Relaxed surfaces of Ca2GaSbO6 (P21/c)

Miller indices refer to the conventional cell with roughly a = 5.4 Å, b = 5.5 Å, c = 9.4 Å, beta = 125.0°. A slab's termination, or an adsorbate's site, needn't be the most stable one. Unless it was free, the lattice is the bulk crystal's, which may come from another functional.

A (001) slab (8 Ca, 4 Ga, 24 O and 4 Sb atoms), relaxed in r2SCAN with the first 14 atoms held:
40
Lattice="5.4029 0 0 0 5.5106 0 0 0 28.8322" pbc="T T F"
Sb 0.036 0 11.707
Ga 2.737 2.755 11.707
O 1.136 1.614 12.06
O 1.631 4.377 12.052
Ca 2.682 0.263 13.623
O 3.214 2.614 13.629
Ca 0.103 3.018 13.635
O 4.974 5.37 13.629
O 1.154 1.621 15.205
O 1.649 4.369 15.197
Ga 0.048 0 15.551
Sb 2.749 2.755 15.551
O 3.85 1.142 15.904
O 4.345 3.889 15.896
O 1.092 1.617 7.548
O 1.672 4.384 7.524
Sb 2.65 2.731 7.892
Ga 0.132 5.454 7.92
O 3.906 1.224 8.136
O 4.253 3.965 8.141
Ca 5.343 2.508 9.701
Ca 2.826 5.268 9.705
O 0.507 0.131 9.788
O 2.265 2.883 9.795
O 3.851 1.137 11.332
O 4.338 3.902 11.328
Ca 5.4 2.484 17.449
O 0.52 0.142 17.465
O 2.295 2.897 17.479
Ca 2.813 5.242 17.465
O 3.85 1.103 19.058
O 4.406 3.866 19.055
Sb 0.072 0.004 19.392
Ga 2.74 2.788 19.448
O 1.117 1.651 19.72
O 1.701 4.439 19.705
Ca 2.827 0.367 21.133
Ca 5.307 3.008 21.136
O 3.124 2.604 21.319
O 5.078 5.369 21.321

A (10-1) slab (8 Ca, 4 Ga, 24 O and 4 Sb atoms), relaxed in r2SCAN:
40
Lattice="5.5106 0 0 0 7.6874 0 0 0 25.3387" pbc="T T F"
O 4.465 3.941 7.707
O 4.487 7.621 7.672
O 2.506 1.907 8.025
Ca 0.076 2.012 8.192
Ca 0.083 5.721 8.457
Sb 2.891 0.096 8.698
Ga 2.965 3.769 8.702
O 2.472 5.84 8.776
O 1.138 0.351 9.644
O 1.159 3.584 9.641
O 3.815 0.327 10.377
O 3.802 3.55 10.388
O 5.324 5.787 10.792
Ga 0.025 0.014 11.281
Ca 2.465 1.936 11.341
Sb 0.013 3.872 11.287
Ca 2.985 5.787 11.347
O 0.163 1.947 11.752
O 1.615 4.229 12.388
O 1.634 7.359 12.407
O 4.389 4.215 12.932
O 4.37 7.344 12.951
O 2.918 1.939 13.586
Ca 5.221 1.95 13.998
Ca 0.229 5.787 13.992
Sb 2.768 0.014 14.051
Ga 2.781 3.872 14.058
O 2.569 5.787 14.547
O 1.046 0.336 14.95
O 1.06 3.559 14.961
O 3.914 0.301 15.698
O 3.893 3.535 15.694
Ga 0.21 0.117 16.637
Sb 0.135 3.79 16.64
O 5.227 5.733 16.563
Ca 2.838 5.853 16.882
Ca 2.832 1.874 17.147
O 5.262 1.979 17.314
O 1.709 7.632 17.632
O 1.732 3.952 17.666

A (010) slab (8 Ca, 4 Ga, 24 O and 4 Sb atoms), relaxed in r2SCAN:
40
Lattice="5.4029 0 0 -0.024 7.6873 0 0 0 25.5694" pbc="T T F"
O 1.61 3.703 7.634
O 1.607 0.112 7.698
Ca 2.523 5.851 8.264
O 4.889 1.933 8.431
Ca 2.639 1.857 8.653
O 0.225 5.731 8.738
Ga 0.141 0.101 8.76
Sb 0.085 3.762 8.76
O 3.741 4.14 9.623
O 3.779 7.395 9.676
O 1.057 0.331 10.426
O 1.041 3.494 10.418
Ca 5.339 5.785 11.126
O 3.207 1.934 11.243
Ga 2.744 3.815 11.349
Sb 2.751 0.029 11.372
O 2.282 5.768 11.442
Ca 0.075 1.902 11.803
O 4.349 4.174 12.509
O 4.321 7.368 12.494
O 1.66 0.33 13.06
O 1.631 3.525 13.075
Ca 2.764 5.746 13.766
O 4.995 1.924 14.127
Sb 0.037 3.873 14.197
Ga 0.031 7.659 14.221
O 0.494 5.777 14.327
Ca 2.65 1.941 14.443
O 3.747 4.175 15.143
O 3.73 7.338 15.151
O 1.052 0.297 15.946
O 1.09 3.551 15.894
O 2.938 1.887 16.831
Ga 2.831 3.945 16.809
Sb 2.774 7.605 16.809
Ca 5.328 5.701 16.916
O 2.176 5.776 17.138
Ca 5.236 2.007 17.305
O 4.297 3.956 17.872
O 4.299 7.546 17.936

A (111) slab (16 Ca, 8 Ga, 48 O and 8 Sb atoms), relaxed in r2SCAN with the first 32 atoms held:
80
Lattice="7.7174 0 0 -0.1691 10.8796 0 0 0 25.588" pbc="T T F"
O 1.902 8.13 10.943
Ca 5.574 5.513 11.336
Ca 1.802 5.566 11.266
O 1.982 2.197 11.424
Sb 0.059 2.69 11.431
Ga 3.918 2.69 11.431
O 5.854 3.182 11.438
Sb -0.025 8.129 11.431
Ga 3.834 8.129 11.431
Ca 2.093 10.746 11.526
Ca 5.865 10.692 11.596
O 5.766 8.129 11.919
O 4.301 1.084 12.547
O 0.2 9.792 12.487
O 0.486 4.213 12.626
O 3.528 6.505 12.554
O 7.47 1.565 13.041
O 0.357 7.023 13.034
O 3.399 9.316 12.962
O 3.685 3.737 13.101
O 5.836 5.4 13.669
Ca 5.737 2.836 13.992
Ca 1.792 2.783 14.062
O 5.748 10.346 14.15
O 2.072 0.452 14.164
Ga 0.051 5.399 14.157
Sb 3.91 5.399 14.157
Ga -0.034 10.839 14.157
Sb 3.825 10.839 14.157
Ca 2.083 7.962 14.322
Ca 6.028 8.016 14.252
O 1.983 5.399 14.645
O 3.634 3.745 7.579
O 0.221 1.569 7.717
O 7.497 7.024 7.723
O 3.573 9.068 7.68
O 5.679 10.726 8.212
Ca 5.746 8.228 8.323
Ca 6.032 2.53 8.486
Ca 1.629 8.12 8.513
Ca 2.002 2.503 8.664
O 5.831 4.857 8.739
Ga 0.027 0.134 8.812
Sb 3.865 5.191 8.759
Ga -0.083 5.572 8.803
O 2.008 5.838 8.766
Sb 3.806 10.614 8.764
O 1.839 10.749 9.058
O 4.098 1.553 9.521
O 4.348 6.892 9.723
O 0.389 3.831 9.768
O 7.344 9.235 9.75
O 7.307 1.147 10.346
O 3.582 4.28 10.445
O 4.113 9.746 10.449
O 7.481 6.432 10.5
O 7.489 3.783 15.139
O 4.121 7.096 15.088
O 0.302 9.249 15.143
O 4.464 1.502 15.242
O 4.258 4.294 15.838
O 3.496 9.698 15.82
O 7.254 6.637 15.865
O 7.674 1.096 16.067
O 2.045 2.78 16.53
Ga 4.027 2.515 16.776
Sb 0.079 2.915 16.824
O 1.876 7.691 16.822
Ga 3.968 7.956 16.785
Sb 0.02 8.338 16.829
O 5.771 8.672 16.849
Ca 2.051 0.146 16.924
Ca 5.739 0.119 17.102
Ca 2.256 5.409 17.075
Ca 5.856 5.301 17.265
O 5.923 2.803 17.376
O 3.833 1.08 17.871
O 0.311 4.461 17.908
O 4.105 6.505 17.865
O 0.25 9.783 18.009

A (110) slab (12 Ca, 6 Ga, 36 O and 6 Sb atoms), relaxed in r2SCAN with the first 23 atoms held:
60
Lattice="7.7174 0 0 3.7658 8.5934 0 0 0 25.2894" pbc="T T F"
Ca 2.262 2.497 10.877
Ca 6.034 2.469 10.961
O 3.685 6.668 11.144
O 5.836 8.425 11.154
O 4.301 3.976 11.459
Sb 3.91 8.579 11.617
Ga 7.768 8.579 11.617
O 7.47 4.59 11.775
O 5.935 0.14 12.08
O 8.086 1.898 12.091
Ca 5.737 6.096 12.273
Ca 9.509 6.068 12.358
O 3.568 1.597 12.693
O 2.072 3.89 13.193
O 7.463 7.395 13.197
Sb 3.994 3.42 13.343
Ga 7.853 3.42 13.343
O 5.917 2.951 13.493
O 4.291 8.039 13.489
O 4.42 5.244 13.993
Ca 6.197 0.773 14.328
Ca 2.252 0.745 14.412
O 9.771 6.701 14.605
Ca 2.216 4.399 7.645
O 7.432 8.434 7.607
O 6.039 1.236 7.663
Sb 4.103 1.574 8.138
O 1.786 1.96 8.099
O 4.171 3.439 8.142
O 8.187 5.711 8.081
O 3.59 6.188 8.309
Ga 7.678 1.785 8.414
Ca 9.527 7.571 8.649
Ca 5.555 7.58 8.768
O 7.324 3.29 9.358
O 7.541 0.403 9.696
Sb 7.757 5.141 9.861
Ga 3.929 5.244 9.902
O 5.851 5.637 9.869
O 2.022 4.598 10.045
O 4.225 1.28 10.051
O 8.235 6.988 10.536
O 7.621 4.912 14.608
O 8.132 2.125 14.917
Ga 3.968 6.741 15.034
Sb 7.811 6.85 15.062
O 3.634 2.986 15.298
O 5.864 7.193 15.316
O 4.335 0.208 15.403
Ca 5.756 4.388 15.884
Ca 9.688 4.785 16.332
Ga 4.092 1.642 16.533
O 4.057 5.795 16.689
O 11.434 8.56 16.72
Sb 7.962 1.828 16.823
O 5.876 2.194 16.797
O 7.814 6.326 16.908
O 2.357 1.183 17.11
Ca 5.623 7.414 17.473
O 8.289 3.467 17.611

A (100) slab (12 Ca, 6 Ga, 36 O and 6 Sb atoms), relaxed in r2SCAN:
60
Lattice="5.5106 0 0 0 9.3823 0 0 0 28.3005" pbc="T T F"
O 2.039 8.845 7.926
Ca 0.222 5.627 8.306
O 4.515 7.721 8.3
O 1.105 3.561 8.379
Ca 2.491 1.759 8.563
Ga 0.385 8.789 8.638
O 3.878 3.456 8.807
O 2.39 6.124 8.811
O 0.036 1.098 9.145
Sb 2.879 7.84 9.475
Sb 5.436 2.987 9.782
O 3.039 0.274 10.344
O 1.006 7.855 10.316
Ca 2.777 4.668 10.454
O 5.405 4.946 10.467
O 1.567 2.697 10.892
O 3.833 7.211 11.138
Ca 5.131 0.037 11.264
O 4.401 2.395 11.377
Ga 5.378 6.238 11.858
Ga 2.718 1.594 11.952
O 1.671 5.513 12.524
O 1.178 0.656 12.764
Ca 0.236 3.21 13.044
Ca 2.466 7.868 12.989
O 4.404 5.142 13.08
O 3.849 0.357 13.189
O 0.109 7.618 13.318
O 2.586 2.924 13.417
Sb 2.746 4.772 14.031
Sb 5.502 0.009 14.27
O 5.341 1.857 14.884
O 2.864 6.545 14.982
O 1.094 4.424 15.112
O 1.649 9.021 15.221
Ca 2.992 1.571 15.257
Ca 5.221 6.295 15.311
O 3.933 4.125 15.536
O 4.426 8.65 15.777
Ga 5.474 3.187 16.348
Ga 2.623 7.925 16.442
O 1.646 2.386 16.923
Ca 2.376 4.744 17.037
O 1.078 6.952 17.163
O 4.323 2.084 17.409
Ca 0.022 0.113 17.846
O 2.649 9.217 17.834
O 0.284 4.507 17.956
O 3.761 6.308 17.984
Sb 2.681 1.794 18.519
Sb 0.123 6.323 18.826
O 2.791 3.683 19.155
O 1.123 1.325 19.494
O 5.146 8.039 19.489
Ca 5.246 3.022 19.737
Ga 3.14 5.374 19.662
O 3.86 1.22 19.921
O 1.76 6.442 20.001
Ca 2.977 8.537 19.995
O 4.794 5.318 20.374

A (011) slab (24 Ca, 12 Ga, 72 O and 12 Sb atoms), relaxed in r2SCAN:
120
Lattice="10.8058 0 0 5.379 9.4584 0 0 0 28.4563" pbc="T T F"
O 0.953 0.485 8.016
O 6.311 0.441 8.212
Ga 10.827 6.243 8.235
O 12.557 3.44 8.338
Ca 7.562 7.898 8.277
O 9.72 4.904 8.374
O 12.57 6.184 8.447
Ca 10.061 2.68 8.48
Ca 13.49 8.352 8.467
Ga 2.078 1.727 8.647
O 7.781 3.104 8.576
Ca 5.582 2.855 8.701
O 4.289 4.755 8.716
O 7.036 5.874 8.672
O 9.923 7.726 8.698
O 4.917 7.786 8.766
O 3.687 1.015 9.021
O 9.176 0.785 9.154
Sb 8.093 4.653 9.654
Sb 13.463 4.702 9.652
Sb 10.677 9.358 9.71
Sb 5.331 9.346 9.787
Ca 5.403 6.192 10.329
O 11.567 1.671 10.393
O 7.028 8.505 10.43
O 12.256 8.369 10.466
O 5.719 1.563 10.729
O 9.287 3.406 10.756
O 11.887 4.507 10.834
O 6.529 4.178 10.864
O 13.96 6.194 10.938
Ca 8.027 1.44 11.044
O 3.58 3.426 10.968
O 8.56 6.059 10.992
Ca 10.747 6.48 11.135
Ca 2.913 1.252 11.302
O 9.654 8.712 11.275
O 15.114 8.843 11.386
Ga 10.865 3.113 11.813
Ga 5.309 3.097 11.919
Ga 7.984 7.723 11.963
Ga 13.559 7.806 11.972
O 6.454 6.768 12.661
Ca 13.419 4.784 12.847
Ca 8.004 4.715 12.87
O 11.986 6.917 12.884
O 1.577 2.63 13.037
O 12.996 9.436 12.973
O 4.293 1.786 13.149
O 9.689 1.89 13.081
O 6.951 2.638 13.12
O 10.384 4.61 13.072
O 7.591 9.367 13.051
O 4.872 4.512 13.223
O 9.245 7.144 13.435
Ca 5.281 9.214 13.423
Ca 10.742 9.187 13.443
O 14.592 7.121 13.54
Sb 2.677 1.432 14.228
Sb 8.08 1.432 14.228
Sb 5.367 6.161 14.228
Sb 10.77 6.161 14.228
O 6.948 5.201 14.916
Ca 5.453 3.108 15.033
Ca 10.798 3.135 15.013
O 12.295 5.179 15.021
O 5.862 7.81 15.233
O 9.21 0.225 15.336
O 1.062 1.078 15.307
O 3.778 0.234 15.419
O 6.472 0.974 15.375
O 3.143 2.955 15.405
O 11.156 7.713 15.385
O 8.544 2.887 15.484
O 9.553 5.405 15.573
Ca 8.121 7.538 15.609
Ca 13.535 7.607 15.586
O 4.28 5.554 15.795
Ga 7.981 4.516 16.484
Ga 2.75 4.599 16.493
Ga 5.425 9.226 16.537
Ga 10.675 9.21 16.644
O 6.425 3.48 17.07
Ca 2.442 1.612 17.154
O 11.885 3.61 17.181
Ca 10.793 5.843 17.321
Ca 8.134 1.424 17.412
O 7.58 6.128 17.518
O 12.98 6.264 17.464
O 7.154 8.897 17.488
O 9.653 7.816 17.622
O 15.011 8.145 17.592
O 10.442 1.301 17.727
O 12.253 8.916 17.7
O 3.706 3.817 18.027
O 9.283 3.953 17.99
O 4.593 1.193 18.063
Ca 5.331 6.131 18.127
Sb 5.403 2.977 18.669
Sb 10.863 2.964 18.746
Sb 8.077 7.621 18.804
Sb 13.447 7.669 18.802
O 6.985 2.079 19.302
O 1.668 1.849 19.436
O 5.817 4.536 19.691
O 6.445 7.567 19.74
Ca 10.579 0.009 19.755
Ga 3.277 1.137 19.809
O 11.617 4.596 19.759
O 3.698 6.448 19.785
O 13.758 9.218 19.881
Ca 6.099 0.184 19.977
Ca 8.049 3.97 19.989
O 8.97 6.138 20.009
O 11.82 7.418 20.082
O 8.983 8.883 20.118
O 9.849 2.423 20.245
Ca 3.172 4.425 20.179
Ga 10.713 6.079 20.222
O 4.402 2.379 20.441

A (11-1) slab (12 Ca, 6 Ga, 36 O and 6 Sb atoms), relaxed in r2SCAN with the first 20 atoms held:
60
Lattice="7.6874 0 0 0.0168 7.7174 0 0 0 25.3278" pbc="T T F"
O 5.798 7.336 11.368
O 0.382 5.628 11.458
O 3.527 5.639 11.459
O 1.946 3.276 11.565
Sb 0.025 3.706 11.803
Ga 3.869 3.706 11.803
Ga 0.034 7.565 11.803
Sb 3.877 7.565 11.803
O 5.792 4.137 12.041
O 4.211 1.774 12.147
O 7.356 1.784 12.148
O 1.94 0.077 12.238
Ca 1.949 5.742 13.504
Ca 1.953 1.97 13.592
O 0.375 4.013 13.735
O 3.521 4.013 13.746
O 4.234 7.183 13.718
O 7.379 7.183 13.729
Ca 5.784 1.508 13.872
Ca 5.806 5.453 13.96
O 5.792 3.57 7.467
O 0.341 1.833 7.653
O 3.525 1.826 7.66
O 1.948 7.253 7.708
Sb 3.939 3.705 7.972
Ga 7.62 3.702 7.996
Sb 0.047 7.655 7.998
Ga 3.85 7.667 8.026
O 5.769 0.142 8.172
O 1.955 3.941 8.212
O 4.065 5.68 8.254
O 7.511 5.688 8.259
Ca 1.931 1.949 9.578
Ca 1.958 5.808 9.647
O 0.332 0.236 9.901
O 3.521 0.237 9.898
O 4.233 3.411 9.875
O 7.364 3.405 9.872
Ca 5.788 5.497 9.932
Ca 5.795 1.641 10.063
O 0.421 1.687 15.331
O 3.501 1.728 15.329
O 5.779 3.381 15.279
O 1.968 7.053 15.387
Ga 0.059 3.602 15.725
Sb 3.848 3.641 15.674
Sb 0.051 7.479 15.659
Ga 3.904 7.526 15.703
O 5.808 0.219 15.851
O 4.236 5.563 16.023
O 7.358 5.557 15.954
O 1.957 3.912 16.164
Ca 1.932 1.749 17.325
Ca 2.132 5.956 17.366
O 3.567 0.052 17.588
Ca 5.753 1.635 17.578
O 4.207 3.341 17.613
O 7.36 3.281 17.605
Ca 5.902 5.016 17.553
O 0.37 7.686 17.593

A (012) slab (16 Ca, 8 Ga, 48 O and 8 Sb atoms), relaxed in r2SCAN with the first 28 atoms held:
80
Lattice="5.4029 0 0 -0.024 13.4374 0 0 0 27.3317" pbc="T T F"
O 2.236 5.796 11.388
Ca 0.056 12.611 11.462
O 3.82 3.449 11.673
O 1.106 10.567 11.951
O 3.802 9.774 12.25
O 1.113 3.442 12.52
Ca 2.769 7.721 12.738
O 4.95 1.106 12.803
Ga 2.713 4.581 12.883
Sb 2.701 11.3 12.883
Ca 2.658 1.441 13.029
O 0.477 8.056 12.964
O 4.314 5.719 13.247
O 1.601 12.825 13.517
O 4.297 12.032 13.815
O 1.607 5.713 14.094
Ca 5.347 9.988 14.304
O 3.19 3.366 14.379
Ga 0.024 0.122 14.459
Sb 0.012 6.841 14.459
O 2.236 10.316 14.54
Ca 0.08 3.693 14.615
O 3.82 7.968 14.825
O 1.13 1.649 15.104
O 3.826 0.856 15.402
O 1.113 7.962 15.672
Ca 2.769 12.241 15.89
O 4.95 5.626 15.955
O 0.68 9.967 7.067
O 4.666 3.305 7.414
Ca 5.363 1.298 7.863
O 4.243 12.622 7.985
Sb 0.1 11.279 8.223
O 2.158 1.207 8.319
O 3.139 7.987 8.288
Ca -0.004 8.083 8.258
Ga 5.36 4.573 8.401
O 1.049 6.041 8.685
O 3.824 5.255 9.246
Ca 2.877 3.095 9.336
O 1.472 12.022 9.309
O 4.909 10.087 9.624
Ga 2.665 0.152 9.723
Sb 2.676 6.766 9.678
O 0.635 3.549 9.88
O 4.367 1.218 10.037
Ca 2.687 10.098 9.959
O 1.45 8.241 10.354
O 4.205 7.553 10.769
O 1.558 1.077 11.038
Ca 5.342 5.501 11.227
O 3.219 12.259 11.168
Sb 0.029 2.325 11.321
Ga 5.381 8.993 11.335
Sb 2.703 2.356 16.039
Ca 2.694 5.903 16.048
Ga 2.707 9.112 16.004
O 0.5 12.465 16.147
O 4.331 10.16 16.387
O 1.608 3.946 16.536
O 4.179 3.153 17.123
O 1.651 10.128 17.312
O 2.123 1.358 17.639
O 3.174 7.703 17.579
Ca 5.374 8.277 17.628
Ga 0.188 4.439 17.713
Sb 0.039 11.328 17.669
O 3.819 12.394 17.992
Ca 5.288 1.351 18.21
O 0.883 6.212 18.273
Ga 2.672 0.071 18.905
O 4.927 10.066 19.041
O 1.199 12.366 18.991
O 0.55 3.358 19.13
Sb 2.474 6.814 19.15
Ca 2.793 3.173 19.336
O 3.567 5.337 19.365
Ca 2.69 10.314 19.355
O 3.636 1.173 19.894
O 2.127 8.269 20.233

A (10-2) slab (24 Ca, 12 Ga, 72 O and 12 Sb atoms), relaxed in r2SCAN with the first 44 atoms held:
120
Lattice="9.4099 0 0 0 11.0213 0 0 0 28.2616" pbc="T T F"
Ga 3.116 0 11.924
Ga 7.821 2.755 11.924
Ga 3.116 5.511 11.924
Ga 7.821 8.266 11.924
O 1.271 0.141 12.643
O 5.976 2.614 12.643
O 1.271 5.652 12.643
O 5.976 8.125 12.643
O 3.472 3.889 13.027
O 8.177 4.377 13.027
O 3.472 9.4 13.027
O 8.177 9.887 13.027
Ca 6.288 0.263 13.074
Ca 1.583 2.493 13.074
Ca 6.288 5.773 13.074
Ca 1.583 8.003 13.074
O 3.751 1.142 13.435
O 8.456 1.614 13.435
O 3.751 6.652 13.435
O 8.456 7.124 13.435
Sb 9.379 0 14.131
Sb 4.674 2.755 14.131
Sb 9.379 5.511 14.131
Sb 4.674 8.266 14.131
O 0.892 3.897 14.826
O 5.597 4.369 14.826
O 0.892 9.408 14.826
O 5.597 9.88 14.826
O 1.171 1.134 15.235
O 5.876 1.621 15.235
Ca 7.765 3.018 15.188
Ca 3.06 5.248 15.188
O 1.171 6.645 15.235
O 5.876 7.132 15.235
Ca 7.765 8.529 15.188
Ca 3.06 10.758 15.188
O 3.372 2.896 15.619
O 8.077 5.37 15.619
O 3.372 8.407 15.619
O 8.077 10.88 15.619
Ga 6.232 0 16.338
Ga 1.527 2.755 16.338
Ga 6.232 5.511 16.338
Ga 1.527 8.266 16.338
O 7.505 0.723 7.973
O 2.8 7.543 7.973
O 0.342 9.113 8.101
O 5.047 10.175 8.101
O 2.588 2.703 8.241
O 7.293 5.563 8.241
Ga 4.213 8.591 8.318
Ga 8.918 10.696 8.318
Ca 7.287 3.163 8.367
Ca 2.582 5.103 8.367
Ca 3.256 0.613 8.569
Ca 7.961 7.653 8.569
O 0.036 3.666 8.801
O 4.741 4.6 8.801
O 5.253 1.727 9.017
O 0.548 6.539 9.017
O 0.797 0.705 9.128
O 5.502 7.561 9.128
Sb 6.213 0.171 9.514
Sb 1.508 8.095 9.514
Sb 1.342 2.603 9.684
Sb 6.046 5.663 9.684
O 2.857 9.516 9.738
O 7.562 9.771 9.738
O 7.005 4.013 10.505
O 2.3 4.253 10.505
Ca 4.535 3.117 10.652
Ca 9.24 5.149 10.652
O 2.747 1.479 10.786
O 7.452 6.787 10.786
O 7.295 1.127 10.906
O 2.59 7.139 10.906
Ca 4.479 8.312 11.07
O 0.274 8.637 11.072
O 4.979 10.65 11.072
Ca 9.184 10.975 11.07
O 0.204 2.607 11.292
O 4.909 5.659 11.292
O 4.486 0.277 17.076
O 9.07 2.686 17.057
O 4.365 5.58 17.057
O 9.191 7.989 17.076
Ca 4.822 2.629 17.186
Ca 0.117 5.637 17.186
O 6.693 3.936 17.407
O 1.988 4.33 17.407
O 6.633 9.495 17.464
O 1.928 9.792 17.464
O 2.264 1.568 17.808
O 6.969 6.698 17.808
Ca 0.133 0.411 17.856
Ca 4.838 7.855 17.856
O 6.59 1.559 18.505
O 1.885 6.707 18.505
Sb 7.916 8.29 18.573
Sb 3.211 10.997 18.573
Sb 7.954 3.072 18.709
Sb 3.249 5.194 18.709
O 4.009 3.421 19.161
O 8.714 4.845 19.161
O 4.024 9.412 19.242
O 8.729 9.875 19.242
O 9.16 1.988 19.667
O 4.456 6.278 19.667
Ca 1.445 8.888 19.697
Ca 6.15 10.399 19.697
O 1.826 0.049 19.903
Ga 5.387 2.425 19.891
Ga 0.682 5.841 19.891
O 6.531 8.217 19.903
Ca 1.885 2.371 20.001
Ca 6.59 5.895 20.001
O 4.404 0.934 20.092
O 9.109 7.332 20.092
O 6.725 3.535 20.319
O 2.02 4.731 20.319

A (11-2) slab (12 Ca, 6 Ga, 36 O and 6 Sb atoms), relaxed in r2SCAN with the first 23 atoms held:
60
Lattice="7.7174 0 0 -3.7993 8.6088 0 0 0 25.8525" pbc="T T F"
O -0.367 6.998 10.955
O 3.552 1.178 11.452
O -1.864 4.709 11.451
Ga 0.068 5.173 11.604
Sb 3.926 5.173 11.604
O 0.383 0.558 11.756
O 2 5.636 11.757
O 0.502 3.348 12.253
Ca 2.262 7.817 12.593
Ca -1.683 7.867 12.666
O 5.871 1.897 12.861
O 3.702 3.65 12.854
O 4.308 6.35 13.156
Sb 0.076 1.737 13.327
Ga 3.935 1.737 13.327
O -0.238 5.732 13.498
O 1.999 1.576 13.793
O 0.369 8.432 13.799
Ca 5.754 4.215 13.987
Ca 1.809 4.265 14.06
O 7.367 0.125 14.4
O -0.231 2.915 14.897
O 2.071 6.446 14.896
O 1.831 3.004 7.654
O -1.497 4.02 7.668
O 3.793 5.193 7.807
Sb 0.104 3.336 8.287
Ga 3.625 3.475 8.263
O 0.185 7.281 8.311
Ca -1.916 6.155 8.681
O 4.169 1.742 8.802
Ca 2.084 6.171 9.068
O 1.81 0.137 9.393
O -0.296 1.862 9.421
O 0.55 4.524 9.722
Sb -0.013 8.56 9.715
Ga 0.023 0.012 10.019
O 3.547 3.884 10.179
O 2.004 8.445 10.199
O 4.107 6.698 10.279
Ca 1.858 2.399 10.652
Ca 5.467 2.444 10.651
Sb 0.162 6.938 15.096
Ga 4 6.955 15.053
O -1.75 7.398 15.257
O 4.257 2.209 15.359
O 4.582 5.123 15.602
Ca 2.18 1.027 16.056
O 2.193 3.709 16.375
Ca 6.29 0.821 16.461
O -0.083 5.302 16.517
Ga 0.062 3.387 16.713
Sb 4.119 3.639 16.744
O 0.522 7.953 16.728
O 3.752 7.46 16.867
O 0.511 1.754 17.324
O 5.884 3.09 17.318
Ca 2.099 6.023 17.335
Ca -2.143 6.263 17.427
O 3.895 4.846 18.229
